Relaxed structures: P63/mmc MoTe2(0001) on P42/mnm MgH2(100)

5 cells of MoTe2(0001) on 4 of MgH2(100), with [1-100] along [001]; the film is strained by +0.8% and −2.7% in the plane and +1.0% along its normal. The learned potential PET-MAD placed the film on the substrate, for up to three pairs of terminations. DFT then relaxed up to 6 Å on each side of the interface, with the rest of the substrate held and the rest of the film rigid, and the same atoms of each slab alone.

The interface (72 H, 36 Mg, 20 Mo and 40 Te atoms), relaxed in r2SCAN+rVV10:
168
Lattice="-5.9754 0 0 -2.9877 -8.9351 0 0 0 60.48" pbc="T T F"
H -7.473 -8.277 6.558
H -4.485 -8.277 6.558
H -4.485 -3.81 6.558
H -1.498 -3.81 6.558
Mg -5.978 -8.831 7.524
Mg -2.99 -8.831 7.524
Mg -5.978 -4.363 7.524
Mg -2.99 -4.363 7.524
H -7.471 -5.448 8.357
H -4.484 -5.448 8.357
H -4.484 -0.98 8.357
H -1.496 -0.98 8.357
H -5.975 -7.644 8.986
H -2.987 -7.644 8.986
H -5.975 -3.177 8.986
H -2.987 -3.177 8.986
Mg -7.467 -6.701 9.797
Mg -4.48 -6.701 9.797
Mg -4.48 -2.233 9.797
Mg -1.492 -2.233 9.797
H -5.974 -5.828 10.667
H -2.986 -5.828 10.667
H -5.974 -1.36 10.667
H -2.986 -1.36 10.667
H -7.468 -8.058 11.167
H -4.481 -8.058 11.167
H -4.481 -3.59 11.167
H -1.493 -3.59 11.167
Mg -5.975 -4.468 12.018
Mg -2.988 -4.468 12.018
Mg -2.988 0 12.018
Mg 0 0 12.018
H -7.469 -5.34 12.889
H -4.481 -5.34 12.889
H -4.482 -0.872 12.889
H -1.494 -0.872 12.889
H -5.975 -7.573 13.379
H -2.988 -7.573 13.379
H -5.975 -3.106 13.379
H -2.988 -3.106 13.379
Mg -7.469 -6.701 14.251
Mg -4.481 -6.701 14.251
Mg -4.482 -2.234 14.251
Mg -1.494 -2.234 14.251
H -5.975 -5.829 15.123
H -2.988 -5.829 15.123
H -5.975 -1.362 15.123
H -2.988 -1.362 15.123
H -7.469 -8.063 15.613
H -4.481 -8.063 15.613
H -4.482 -3.596 15.613
H -1.494 -3.596 15.613
Mg -5.975 -4.468 16.485
Mg -2.988 -4.468 16.485
Mg -2.988 0 16.485
Mg 0 0 16.485
H -7.469 -5.34 17.357
H -4.481 -5.34 17.357
H -4.482 -0.872 17.357
H -1.494 -0.872 17.357
H -5.975 -7.573 17.847
H -2.988 -7.573 17.847
H -5.975 -3.106 17.847
H -2.988 -3.106 17.847
Mg -7.469 -6.701 18.719
Mg -4.481 -6.701 18.719
Mg -4.482 -2.234 18.719
Mg -1.494 -2.234 18.719
H -5.975 -5.829 19.591
H -2.988 -5.829 19.591
H -5.975 -1.362 19.591
H -2.988 -1.362 19.591
H -7.469 -8.063 20.081
H -4.481 -8.063 20.081
H -4.482 -3.596 20.081
H -1.494 -3.596 20.081
Mg -5.976 -4.475 20.95
Mg -2.988 -4.474 20.95
Mg -5.976 -0.008 20.951
Mg -2.988 -0.009 20.951
H -7.471 -5.365 21.788
H -4.482 -5.365 21.787
H -4.484 -0.9 21.792
H -1.495 -0.9 21.791
H -5.978 -7.6 22.329
H -2.988 -7.599 22.331
H -5.978 -3.137 22.338
H -2.988 -3.135 22.335
Mg -7.47 -6.697 23.174
Mg -4.484 -6.698 23.171
Mg -4.484 -2.234 23.18
Mg -1.495 -2.233 23.181
H -5.977 -5.734 23.94
H -2.992 -5.74 23.944
H -2.991 -1.275 23.942
H -5.979 -1.271 23.954
H -7.471 -7.911 24.648
H -4.489 -7.907 24.647
H -4.477 -3.448 24.657
H -1.507 -3.442 24.668
Mg -5.987 -4.552 25.404
Mg -2.999 -4.581 25.422
Mg -5.987 -0.078 25.42
Mg -3 -0.093 25.39
H -7.467 -5.277 26.272
H -4.511 -5.253 26.29
H -4.497 -0.775 26.283
H -1.507 -0.763 26.282
Te -2.997 -8.188 28.933
Te -5.984 -6.431 28.932
Te -5.985 -2.845 28.917
Te -2.998 -4.606 28.963
Te -2.998 -1.059 28.968
Mo -5.004 -8.197 30.749
Mo -7.99 -6.412 30.739
Mo -5.018 -4.626 30.738
Mo -5.018 -1.056 30.737
Mo -2.006 -2.835 30.756
Te -2.995 -8.199 32.545
Te -5.988 -6.412 32.549
Te -3.004 -4.628 32.544
Te -3.005 -1.05 32.55
Te -5.979 -2.84 32.554
Te -5.029 -8.193 36.051
Te -8.017 -6.406 36.051
Te -5.029 -4.619 36.051
Te -2.041 -2.832 36.051
Te -5.029 -1.045 36.051
Mo -3.02 -8.194 37.859
Mo -6.008 -6.407 37.859
Mo -3.02 -4.62 37.859
Mo -6.008 -2.833 37.859
Mo -3.02 -1.045 37.859
Te -5.028 -8.195 39.67
Te -8.016 -6.408 39.67
Te -5.028 -4.621 39.67
Te -2.041 -2.834 39.67
Te -5.028 -1.047 39.67
Te -3.019 -8.181 43.246
Te -6.006 -6.394 43.246
Te -3.019 -4.607 43.246
Te -6.006 -2.82 43.246
Te -3.019 -1.033 43.246
Mo -5.028 -8.181 45.054
Mo -8.016 -6.394 45.054
Mo -5.028 -4.606 45.054
Mo -2.04 -2.819 45.054
Mo -5.028 -1.032 45.054
Te -3.018 -8.181 46.862
Te -6.006 -6.394 46.862
Te -3.018 -4.607 46.862
Te -6.006 -2.82 46.862
Te -3.018 -1.033 46.862
Te -5.049 -8.176 50.352
Te -8.036 -6.389 50.352
Te -5.049 -4.602 50.352
Te -2.061 -2.815 50.352
Te -5.049 -1.028 50.352
Mo -3.041 -8.176 52.158
Mo -6.029 -6.389 52.158
Mo -3.041 -4.602 52.158
Mo -6.029 -2.815 52.158
Mo -3.041 -1.028 52.158
Te -5.046 -8.178 53.96
Te -8.034 -6.391 53.96
Te -5.046 -4.604 53.96
Te -2.058 -2.817 53.96
Te -5.046 -1.03 53.96

The strained slab of P63/mmc MoTe2(0001) alone (20 Mo and 40 Te atoms), relaxed in r2SCAN+rVV10:
60
Lattice="-5.9754 0 0 -2.9877 -8.9351 0 0 0 38.4" pbc="T T F"
Te -3.024 -8.205 6.692
Te -6.011 -6.418 6.692
Te -3.024 -4.631 6.692
Te -6.011 -2.844 6.692
Te -3.024 -1.057 6.692
Mo -5.033 -8.204 8.493
Mo -8.021 -6.417 8.493
Mo -5.033 -4.63 8.493
Mo -2.046 -2.843 8.493
Mo -5.033 -1.056 8.493
Te -3.023 -8.205 10.299
Te -6.011 -6.418 10.299
Te -3.023 -4.631 10.299
Te -6.011 -2.844 10.299
Te -3.023 -1.057 10.299
Te -5.058 -8.198 13.8
Te -8.046 -6.411 13.8
Te -5.058 -4.624 13.8
Te -2.071 -2.837 13.8
Te -5.058 -1.05 13.8
Mo -3.05 -8.199 15.608
Mo -6.037 -6.412 15.608
Mo -3.05 -4.625 15.608
Mo -6.037 -2.838 15.608
Mo -3.05 -1.051 15.608
Te -5.058 -8.2 17.418
Te -8.046 -6.413 17.418
Te -5.058 -4.626 17.418
Te -2.07 -2.839 17.418
Te -5.058 -1.052 17.418
Te -3.048 -8.186 20.994
Te -6.036 -6.399 20.994
Te -3.048 -4.612 20.994
Te -6.036 -2.825 20.994
Te -3.048 -1.038 20.994
Mo -5.058 -8.186 22.802
Mo -8.045 -6.399 22.802
Mo -5.058 -4.612 22.802
Mo -2.07 -2.825 22.802
Mo -5.058 -1.038 22.802
Te -3.048 -8.186 24.611
Te -6.035 -6.399 24.611
Te -3.048 -4.612 24.611
Te -6.035 -2.825 24.611
Te -3.048 -1.038 24.611
Te -5.078 -8.181 28.101
Te -8.066 -6.394 28.101
Te -5.078 -4.607 28.101
Te -2.091 -2.82 28.101
Te -5.078 -1.033 28.101
Mo -3.07 -8.181 29.906
Mo -6.058 -6.394 29.906
Mo -3.07 -4.607 29.906
Mo -6.058 -2.82 29.906
Mo -3.07 -1.033 29.906
Te -5.076 -8.183 31.708
Te -8.063 -6.396 31.708
Te -5.076 -4.609 31.708
Te -2.088 -2.822 31.708
Te -5.076 -1.035 31.708
